Relaxed point defects in ScHf2N6Li7 (P-31m)

Each is one defect in a periodic cell, named by the atoms that it adds and removes. Nearby atoms may have rearranged, and its site needn't be the most stable one. Unless it was free, the lattice is the bulk crystal's, which may come from another functional.

One N vacancy (Hf16Li56N47Sc8), relaxed in r2SCAN:
127
Lattice="0 0 10.8169 5.645 9.7773 0 -11.2899 0 0" pbc="T T T"
Hf 0.003 3.246 0.012
Hf -5.601 3.285 0.026
Sc -2.813 4.867 0.009
Sc 2.832 4.911 0.009
Hf -5.642 6.531 0.012
Hf 0.044 6.493 0.026
N -3.789 0 1.239
N -6.597 1.616 1.224
N -0.925 1.608 1.247
N -9.384 3.264 1.231
N -6.592 4.895 1.247
N -0.947 4.883 1.247
N -3.739 6.513 1.231
N -6.57 8.17 1.247
N -0.953 8.161 1.224
N -3.763 3.274 1.252
N 1.882 6.504 1.252
Li -7.699 0 1.992
Li -2.02 0 2.02
Li -4.646 1.727 2.035
Li -7.473 3.15 2.021
Li -1.821 3.15 2.028
Li -4.815 4.918 2.042
Li 0.83 4.859 2.042
Li -1.828 6.627 2.021
Li 3.823 6.627 2.028
Li 0.999 8.05 2.035
Li 0.961 1.783 2.06
Li -4.684 7.994 2.06
Li -5.676 0 2.633
Li -8.453 4.893 2.731
Li -2.808 4.885 2.731
Li -0.094 0 2.781
Li -3.659 0 3.389
Li -6.661 1.724 3.384
Li -1.01 1.745 3.402
Li -9.446 3.152 3.408
Li -3.83 3.163 3.392
Li -6.463 4.887 3.393
Li -0.818 4.89 3.393
Li -3.801 6.626 3.408
Li 1.815 6.614 3.392
Li 4.635 8.032 3.402
Li -1.016 8.053 3.384
Li -9.339 0 3.483
N -7.53 0 4.161
N -1.867 0 4.164
N -4.714 1.621 4.166
N 0.926 1.619 4.178
N -7.532 3.27 4.176
N -1.893 3.275 4.171
N -4.688 4.893 4.173
N 0.957 4.884 4.173
N -1.887 6.508 4.176
N 3.751 6.502 4.171
N -4.719 8.158 4.178
N 0.931 8.157 4.166
Sc -5.647 0 5.375
Sc -0.01 0 5.425
Hf -8.464 1.629 5.422
Hf -2.826 1.632 5.408
Hf -5.65 3.257 5.408
Hf 0.004 3.261 5.417
Sc -2.821 4.886 5.416
Sc 2.824 4.891 5.416
Hf -5.641 6.516 5.417
Hf -0.005 6.52 5.408
Hf -2.819 8.149 5.422
Hf 2.819 8.145 5.408
N -3.789 0 6.649
N -3.752 3.27 6.649
N 1.893 6.508 6.649
N -9.429 0 6.657
N -6.576 1.61 6.655
N -0.936 1.612 6.661
N 1.884 3.271 6.659
N -6.601 4.886 6.657
N -0.956 4.892 6.657
N -3.761 6.507 6.659
N -0.931 8.167 6.655
N 4.709 8.165 6.661
Li -2.019 0 7.432
Li -10.278 1.718 7.431
Li -4.623 1.737 7.427
Li -7.477 3.148 7.43
Li -1.825 3.154 7.429
Li -4.818 4.865 7.424
Li 0.827 4.913 7.424
Li -1.832 6.629 7.43
Li 3.82 6.623 7.429
Li 1.022 8.04 7.427
Li -4.633 8.06 7.431
Li -7.674 0 7.463
Li -5.648 0 7.972
Li -0.021 0 8.068
Li -8.447 4.886 8.111
Li -2.802 4.892 8.111
Li -3.663 0 8.798
Li -6.578 1.745 8.772
Li -0.999 1.74 8.791
Li -3.814 3.163 8.795
Li 1.763 3.19 8.765
Li -6.458 4.898 8.795
Li -0.813 4.879 8.795
Li -3.882 6.587 8.765
Li 1.831 6.614 8.795
Li -6.644 8.037 8.791
Li -0.933 8.032 8.772
Li -9.318 0 8.852
N -7.521 0 9.584
N -1.864 0 9.575
N -10.346 1.616 9.604
N -4.692 1.629 9.581
N -7.546 3.269 9.55
N -1.886 3.274 9.581
N -4.691 4.878 9.583
N 0.954 4.899 9.583
N -7.531 6.503 9.581
N -1.901 6.508 9.55
N 0.953 8.148 9.581
N -4.701 8.162 9.604
Hf -8.402 1.741 10.718
Hf -2.757 8.036 10.718
Sc -5.661 0 10.791
Sc -0.072 0 10.79
Hf -2.839 1.627 10.813
Hf 2.806 8.151 10.813
